Relaxed crystal structures

(NO2)2Zr4(NO3)(PO4)2(OH)F10 (P1), relaxed in r2SCAN:
{"group": "P1", "cell": {"a": 7.88, "b": 8.003, "c": 11.127, "alpha": 80.73, "beta": 84.53, "gamma": 114.18}, "sites": [["P", "1a", 0.047, -0.0142, 0.0084], ["P", "1a", 0.7035, 0.2312, 0.4989], ["Zr", "1a", 0.8771, 0.124, 0.2461], ["Zr", "1a", 0.836, 0.6061, 0.2521], ["Zr", "1a", 0.884, 0.1194, 0.7497], ["Zr", "1a", 0.374, 0.1, 0.7569], ["O", "1a", 0.0433, 0.1109, 0.0999], ["O", "1a", 0.9741, 0.7825, 0.0808], ["O", "1a", 0.7235, 0.1116, 0.4079], ["O", "1a", 0.7366, 0.4231, 0.4217], ["O", "1a", 0.8538, 0.256, 0.5816], ["O", "1a", 0.506, 0.1349, 0.5778], ["O", "1a", 0.917, 0.9926, 0.9155], ["O", "1a", 0.2488, 0.0589, 0.9385], ["F", "1a", 0.8001, 0.8329, 0.305], ["F", "1a", 0.865, 0.3876, 0.1849], ["F", "1a", 0.6547, 0.0304, 0.1685], ["F", "1a", 0.0859, 0.7169, 0.3021], ["F", "1a", 0.5849, 0.5523, 0.2077], ["F", "1a", 0.5913, 0.0345, 0.8128], ["F", "1a", 0.9338, 0.3501, 0.8112], ["F", "1a", 0.7931, 0.8795, 0.6949], ["F", "1a", 0.5507, 0.3628, 0.7533], ["F", "1a", 0.1997, 0.8368, 0.7608], ["N", "1a", 0.1738, 0.2646, 0.3679], ["O", "1a", 0.0791, 0.0904, 0.3805], ["O", "1a", 0.1364, 0.3664, 0.2823], ["O", "1a", 0.289, 0.3353, 0.4311], ["N", "1a", 0.3858, 0.7255, 0.232], ["O", "1a", 0.4069, 0.72, 0.3298], ["O", "1a", 0.3661, 0.7311, 0.1337], ["N", "1a", 0.8663, 0.6143, 0.7527], ["O", "1a", 0.8223, 0.606, 0.8524], ["O", "1a", 0.911, 0.6253, 0.6526], ["O", "1a", 0.1718, 0.1851, 0.6849], ["H", "1a", 0.2162, 0.2405, 0.5964]]}
